Relaxed surfaces of Pb3ZnO4 (P-43n)

Miller indices refer to the conventional cell with roughly a = 6.5 Å. A slab's termination, or an adsorbate's site, needn't be the most stable one. Unless it was free, the lattice is the bulk crystal's, which may come from another functional.

A (210) slab (64 O, 48 Pb and 16 Zn atoms), relaxed in r2SCAN with the first 52 atoms held:
128
Lattice="12.8914 0 0 0 14.413 0 0 0 25.9504" pbc="T T F"
O 1.144 12.042 10.929
O 7.59 12.042 10.929
Pb 1.611 0 11.022
Pb 4.834 0 11.022
Pb 8.057 0 11.022
Pb 11.28 0 11.022
Pb 3.223 3.603 11.022
Pb 9.669 3.603 11.022
Zn 3.223 7.207 11.022
Zn 9.669 7.207 11.022
Pb 3.223 10.81 11.022
Pb 9.669 10.81 11.022
O 1.144 2.371 11.116
O 7.59 2.371 11.116
O 2.079 8.741 11.534
O 8.525 8.741 11.534
Pb 0 5.765 11.743
Pb 6.446 5.765 11.743
O 5.302 9.996 11.952
O 11.747 9.996 11.952
O 4.367 1.953 12.37
O 10.812 1.953 12.37
Zn 0 11.53 12.464
Zn 6.446 11.53 12.464
O 4.367 6.695 12.557
O 10.812 6.695 12.557
O 5.302 13.065 12.975
O 11.747 13.065 12.975
Pb 0 2.883 13.184
Pb 6.446 2.883 13.184
O 2.079 14.32 13.393
O 8.525 14.32 13.393
O 1.144 6.277 13.811
O 7.59 6.277 13.811
Zn 3.223 1.441 13.905
Zn 9.669 1.441 13.905
Pb 3.223 5.045 13.905
Pb 9.669 5.045 13.905
Pb 1.611 8.648 13.905
Pb 4.834 8.648 13.905
Pb 8.057 8.648 13.905
Pb 11.28 8.648 13.905
Pb 3.223 12.251 13.905
Pb 9.669 12.251 13.905
O 1.144 11.019 13.998
O 7.59 11.019 13.998
O 2.079 2.976 14.417
O 8.525 2.976 14.417
Pb 0 0 14.626
Pb 6.446 0 14.626
O 5.302 4.23 14.835
O 11.747 4.23 14.835
Pb 0.137 0.355 7.316
Pb 6.304 0.595 7.375
Pb 3.193 2.09 7.533
Pb 9.732 1.599 7.559
Pb 9.804 8.936 7.695
Pb 3.515 9.329 7.752
O 9.05 14.013 8.002
Pb 5.045 5.536 8.059
Pb 11.351 5.798 8.135
O 12.184 12.919 8.098
O 7.715 2.14 8.234
Zn 10.275 12.629 8.174
O 2.185 0.137 8.286
Pb 8.116 6.055 8.263
Pb 1.905 6.316 8.279
O 2.577 11.378 8.446
Zn 3.412 13.077 8.358
O 7.88 8.263 8.483
O 5.295 13.238 8.542
O 1.54 8.533 8.573
O 9.923 10.853 8.74
Pb 6.81 11.591 8.748
O 4.977 1.675 8.845
O 2.088 3.379 8.813
O 11.936 1.446 8.925
Pb 0.406 11.202 8.966
O 4.084 7.255 9.134
O 5.138 10.124 9.212
O 10.771 7.631 9.345
Zn 0.222 2.969 9.509
Zn 6.461 2.832 9.6
O 11.738 4.4 9.749
O 5.381 4.424 9.88
Pb 6.27 8.558 10.349
O 8.479 5.743 10.418
O 1.891 5.908 10.419
Pb 0.031 8.53 10.448
O 11.248 10.736 14.924
O 4.457 10.645 15.019
Zn 6.594 5.729 15.348
O 4.433 1.196 15.443
Zn 0.141 5.731 15.36
O 10.414 1.365 15.776
O 8.645 5.411 16.024
O 1.997 5.354 16.114
Pb 0.183 11.128 16.057
Pb 6.57 11.281 16.084
O 9.377 12.328 16.138
O 5.414 6.974 16.249
O 11.893 6.916 16.384
O 12.572 13.173 16.423
O 2.155 8.428 16.541
O 8.165 9.584 16.509
Zn 9.977 10.457 16.513
Pb 1.833 3.129 16.621
Pb 11.8 2.802 16.741
Pb 5.296 2.876 16.675
Pb 8.544 3.048 16.686
Zn 3.45 10.002 16.681
Pb 3.509 13.804 16.746
O 7.719 0.452 16.933
O 2.059 11.371 16.898
O 1.876 0.811 16.959
Pb 3.392 6.576 17.374
O 5.262 9.82 17.444
O 11.824 9.942 17.384
Pb 9.818 14.073 17.428
Pb 10.048 6.22 17.548
O 3.559 3.625 17.615
Zn 0.283 0.143 17.68
O 10.495 4.068 17.71
Pb 6.68 8.26 17.738
Pb 0.207 8.161 17.841
Zn 6.295 0.111 17.921
O 11.841 1.27 18.243
O 4.655 14.326 18.489

A (210) slab (64 O, 48 Pb and 16 Zn atoms), relaxed in r2SCAN with the first 52 atoms held:
128
Lattice="12.8914 0 0 0 14.413 0 0 0 25.9504" pbc="T T F"
O 1.144 12.042 10.929
O 7.59 12.042 10.929
Pb 1.611 0 11.022
Pb 4.834 0 11.022
Pb 8.057 0 11.022
Pb 11.28 0 11.022
Pb 3.223 3.603 11.022
Pb 9.669 3.603 11.022
Zn 3.223 7.207 11.022
Zn 9.669 7.207 11.022
Pb 3.223 10.81 11.022
Pb 9.669 10.81 11.022
O 1.144 2.371 11.116
O 7.59 2.371 11.116
O 2.079 8.741 11.534
O 8.525 8.741 11.534
Pb 0 5.765 11.743
Pb 6.446 5.765 11.743
O 5.302 9.996 11.952
O 11.747 9.996 11.952
O 4.367 1.953 12.37
O 10.812 1.953 12.37
Zn 0 11.53 12.464
Zn 6.446 11.53 12.464
O 4.367 6.695 12.557
O 10.812 6.695 12.557
O 5.302 13.065 12.975
O 11.747 13.065 12.975
Pb 0 2.883 13.184
Pb 6.446 2.883 13.184
O 2.079 14.32 13.393
O 8.525 14.32 13.393
O 1.144 6.277 13.811
O 7.59 6.277 13.811
Zn 3.223 1.441 13.905
Zn 9.669 1.441 13.905
Pb 3.223 5.045 13.905
Pb 9.669 5.045 13.905
Pb 1.611 8.648 13.905
Pb 4.834 8.648 13.905
Pb 8.057 8.648 13.905
Pb 11.28 8.648 13.905
Pb 3.223 12.251 13.905
Pb 9.669 12.251 13.905
O 1.144 11.019 13.998
O 7.59 11.019 13.998
O 2.079 2.976 14.417
O 8.525 2.976 14.417
Pb 0 0 14.626
Pb 6.446 0 14.626
O 5.302 4.23 14.835
O 11.747 4.23 14.835
Pb 0.114 0.304 7.288
Pb 6.229 0.606 7.365
Pb 9.697 1.549 7.525
Pb 3.15 2.072 7.52
Pb 9.824 8.885 7.681
Pb 3.519 9.214 7.817
O 9.073 13.95 7.923
Pb 4.892 5.711 8.136
Pb 11.357 5.717 8.146
O 12.194 12.873 8.128
O 2.168 0.108 8.243
Pb 1.709 6.032 8.237
Pb 8.074 6.016 8.247
Zn 10.275 12.569 8.164
O 7.685 2.057 8.27
O 7.885 8.197 8.425
Zn 3.39 13.035 8.361
O 2.581 11.317 8.494
O 5.27 13.247 8.531
O 1.574 8.331 8.555
O 9.965 10.79 8.745
Pb 6.82 11.625 8.736
O 4.923 1.702 8.847
O 1.995 3.38 8.753
O 11.904 1.433 8.859
Pb 0.401 11.185 8.998
O 5.181 10.18 9.221
O 10.781 7.558 9.324
O 4.329 7.467 9.354
Zn 0.184 2.907 9.511
Zn 6.438 2.839 9.6
O 11.743 4.372 9.8
O 5.356 4.451 9.838
Pb 6.248 8.582 10.347
O 8.479 5.74 10.391
O 1.952 5.849 10.407
Pb 0.081 8.491 10.378
O 11.24 10.729 14.928
O 4.438 10.623 15.015
Zn 0.144 5.725 15.362
Zn 6.599 5.725 15.351
O 4.422 1.195 15.453
O 10.407 1.369 15.783
O 8.643 5.412 16.026
O 2.01 5.349 16.1
Pb 0.181 11.125 16.059
Pb 6.577 11.276 16.09
O 9.368 12.322 16.144
O 5.417 6.974 16.246
O 11.902 6.911 16.39
O 12.572 13.169 16.421
O 2.156 8.419 16.531
O 8.163 9.582 16.514
Zn 9.976 10.456 16.52
Pb 1.835 3.121 16.62
Pb 11.8 2.798 16.743
Pb 5.294 2.872 16.675
Pb 8.545 3.042 16.685
Zn 3.445 9.996 16.687
Pb 3.51 13.805 16.752
O 7.721 0.449 16.945
O 2.049 11.355 16.918
O 1.876 0.809 16.969
Pb 3.396 6.569 17.37
O 5.259 9.818 17.444
O 11.821 9.939 17.387
Pb 9.818 14.07 17.432
O 3.558 3.627 17.615
Pb 10.049 6.216 17.55
Zn 0.282 0.137 17.682
O 10.494 4.066 17.711
Pb 6.676 8.256 17.742
Pb 0.211 8.162 17.842
Zn 6.295 0.112 17.929
O 11.839 1.264 18.244
O 4.655 14.328 18.495

A (210) slab (32 O, 24 Pb and 8 Zn atoms), relaxed in r2SCAN with the first 29 atoms held:
64
Lattice="6.4457 0 0 0 14.413 0 0 0 27.5786" pbc="T T F"
O 1.144 12.042 11.534
Pb 1.611 0 11.627
Pb 4.834 0 11.627
Pb 3.223 3.603 11.627
Zn 3.223 7.207 11.627
Pb 3.223 10.81 11.627
O 1.144 2.371 11.721
O 2.079 8.741 12.139
Pb 0 5.765 12.348
O 5.302 9.996 12.557
O 4.367 1.953 12.975
Zn 0 11.53 13.069
O 4.367 6.695 13.162
O 5.302 13.065 13.58
Pb 0 2.883 13.789
O 2.079 14.32 13.998
O 1.144 6.277 14.417
Zn 3.223 1.441 14.51
Pb 3.223 5.045 14.51
Pb 1.611 8.648 14.51
Pb 4.834 8.648 14.51
Pb 3.223 12.251 14.51
O 1.144 11.019 14.603
O 2.079 2.976 15.022
Pb 0 0 15.231
O 5.302 4.23 15.44
O 4.367 10.601 15.858
O 4.367 0.93 16.045
Zn 0 5.765 15.951
Pb 0.578 0.147 7.654
Pb 3.794 1.629 8.144
O 5.71 12.894 8.181
Pb 3.164 8.896 8.471
O 2.531 14.132 8.797
Zn 3.78 12.684 8.949
O 5.845 1.37 9.152
O 2.924 10.856 9.256
Pb 0.059 11.434 9.64
O 3.096 2.809 9.694
O 4.122 8.225 10.202
Zn 6.292 2.722 10.372
O 4.725 12.318 10.654
Pb 6.354 8.648 11.093
O 5.364 4.12 11.246
O 2.22 5.527 11.475
Pb 0.172 10.94 16.663
O 5.254 7.088 16.825
O 0.897 13.119 16.829
Pb 4.918 2.724 17.19
O 1.54 5.342 17.174
Pb 1.881 3.087 17.28
O 2.135 8.442 17.432
Zn 3.49 9.866 17.474
O 0.225 1.502 17.628
Pb 3.156 13.386 17.593
Pb 3.225 6.601 18.024
Zn 0.273 14.192 18.441
Pb 0.067 7.766 18.521
O 5.063 9.451 18.678
O 2.951 11.348 18.852
O 6.045 12.588 19.402
O 2.047 14.096 19.378
Pb 4.706 10.958 20.2
Pb 1.537 12.32 20.467

A (310) slab (40 O, 30 Pb and 10 Zn atoms), relaxed in r2SCAN with the first 34 atoms held:
80
Lattice="6.4457 0 0 0 20.3831 0 0 0 25.4672" pbc="T T F"
Zn 0 2.038 10.695
Zn 3.223 12.23 10.695
Pb 0 10.701 11.205
Pb 3.223 15.797 11.205
O 4.367 6.838 11.287
O 1.144 17.03 11.287
O 5.302 3.485 11.419
O 2.079 13.677 11.419
Pb 1.611 19.364 11.714
Pb 4.834 19.364 11.714
O 2.079 4.668 12.01
O 5.302 14.859 12.01
O 1.144 1.315 12.142
O 4.367 11.506 12.142
Pb 3.223 2.548 12.224
Pb 0 7.644 12.224
Zn 3.223 6.115 12.734
Zn 0 16.306 12.734
Pb 0 4.586 13.243
Pb 3.223 9.682 13.243
O 4.367 0.723 13.325
O 1.144 10.915 13.325
O 2.079 7.562 13.457
O 5.302 17.753 13.457
Pb 1.611 13.249 13.753
Pb 4.834 13.249 13.753
O 5.302 8.745 14.048
O 2.079 18.936 14.048
O 4.367 5.391 14.181
O 1.144 15.583 14.181
Pb 0 1.529 14.262
Pb 3.223 16.816 14.262
Zn 3.223 0 14.772
Zn 0 10.192 14.772
Pb 3.122 14.317 7.811
Pb 0.489 20.124 7.833
O 5.637 18.399 8.078
Pb 3.684 1.088 8.504
O 5.922 5.87 8.726
Zn 3.732 18.042 8.817
O 2.965 16.156 8.852
O 2.447 19.477 8.923
Zn 6.373 7.607 9.266
Pb 0.037 16.742 9.311
Pb 3.249 8.735 9.402
O 4.135 13.345 9.367
O 5.755 0.741 9.504
Pb 1.322 4.843 9.727
Pb 4.308 5.091 9.921
O 1.662 7.066 9.936
O 5.533 9.121 9.904
O 2.803 2.135 10.088
Pb 6.349 13.752 10.367
O 4.712 17.46 10.447
O 2.352 10.402 10.466
O 3.4 14.454 14.661
O 0.127 3.542 15.091
Pb 6.399 19.002 15.083
Pb 1.696 7.428 15.592
O 2.39 1.438 15.73
O 1.789 9.579 15.732
Pb 2.633 3.725 15.822
O 5.226 11.28 15.865
Pb 4.82 6.36 16.038
Pb 0.11 15.938 16.192
O 3.955 19.159 16.42
O 2.131 12.659 16.638
Zn 3.338 14.269 16.626
O 5.332 14.129 16.929
O 2.264 15.915 16.928
Pb 3.241 10.767 17.012
Zn 6.032 3.302 17.096
O 4.564 4.462 17.071
O 6.079 1.261 17.16
O 0.627 18.656 17.317
Pb 6.408 12.329 17.505
O 1.433 3.366 17.675
Pb 1.79 1.22 17.855
Pb 2.601 17.89 17.926
Pb 5.28 19.861 18.135

A (321) slab (48 O, 36 Pb and 12 Zn atoms), relaxed in r2SCAN with the first 42 atoms held:
96
Lattice="11.1643 0 0 3.7214 13.9243 0 0 0 26.4097" pbc="T T F"
O 6.782 8.727 11.267
O 12.365 8.727 11.267
Pb 6.512 1.243 11.448
Pb 4.652 4.724 11.448
Pb 0.93 3.481 11.878
Zn 1.861 6.962 11.878
O 3.842 6.962 11.878
Zn 7.443 6.962 11.878
O 9.424 6.962 11.878
Pb 2.791 10.443 11.878
O 4.922 11.582 11.99
O 10.504 11.582 11.99
Pb 10.234 9.2 12.309
Pb 8.373 12.681 12.309
O 3.061 0.577 12.378
O 8.643 0.577 12.378
O 3.061 3.754 12.99
O 8.643 3.754 12.99
Pb 6.512 10.195 13.17
Pb 4.652 13.676 13.17
Zn 3.721 1.989 13.601
O 5.703 1.989 13.601
Zn 9.304 1.989 13.601
O 11.285 1.989 13.601
Pb 10.234 5.47 13.601
Pb 12.095 12.432 13.601
O 6.782 6.609 13.713
O 12.365 6.609 13.713
Pb 6.512 4.227 14.032
Pb 4.652 7.708 14.032
O 3.061 9.528 14.101
O 8.643 9.528 14.101
O 8.643 12.706 14.712
O 14.225 12.706 14.712
Pb 2.791 5.222 14.893
Pb 12.095 8.703 14.893
Pb 6.512 0.497 15.324
Pb 8.373 7.459 15.324
Zn 3.721 10.941 15.324
O 5.703 10.941 15.324
Zn 9.304 10.941 15.324
O 11.285 10.941 15.324
Pb 7.515 1.087 7.805
O 5.153 1.4 7.873
Pb 8.423 13.152 7.956
O 9.82 1.115 8.584
Pb 2.123 4.762 8.624
Zn 5.101 2.911 9.011
O 10.37 13.151 8.965
Zn 10.718 2.768 9.116
O 9.922 4.613 9.212
O 4.192 4.637 9.264
Pb 7.901 9.566 9.321
O 7.161 2.577 9.647
O 1.475 2.85 9.692
O 7.192 11.671 9.708
Pb 10.573 6.812 9.792
Pb 4.88 7.864 10.038
O 4.086 9.874 10.116
O 9.837 9.888 10.131
Zn 10.959 11.643 10.11
Pb 2.786 0.957 10.159
Zn 5.445 11.222 10.216
O 12.885 12.167 10.369
Pb 9.755 0.238 10.507
O 12.437 5.718 10.476
Pb 8.479 3.997 10.668
O 7.026 5.452 10.732
O 4.527 2.328 10.785
O 9.968 2.5 10.95
O 0.584 0.324 11.118
O 8.71 1.439 15.381
O 3.188 1.672 15.469
Pb 0.883 2.688 15.6
Pb 6.683 13.201 15.737
O 5.092 4.446 16.013
O 10.467 4.62 15.964
Pb 10.124 0.147 16.427
O 10.533 7.849 16.662
O 5.2 7.93 16.68
O 8.419 10.073 16.903
O 2.767 10.252 16.912
Pb 4.563 2.566 16.992
Zn 5.639 5.991 17.143
Zn 11.191 6.083 17.159
Pb 8.885 3.965 17.327
O 1.973 6.245 17.314
Pb 6.165 9.964 17.266
Pb 12.166 11.403 17.319
O 7.588 5.933 17.358
Pb 3.358 8.036 18.061
Pb 9.952 9.226 18.231
O 10.053 5.38 18.66
O 4.464 6.01 18.705
Pb 2.757 4.764 18.764
Pb 8.39 6.574 19.319
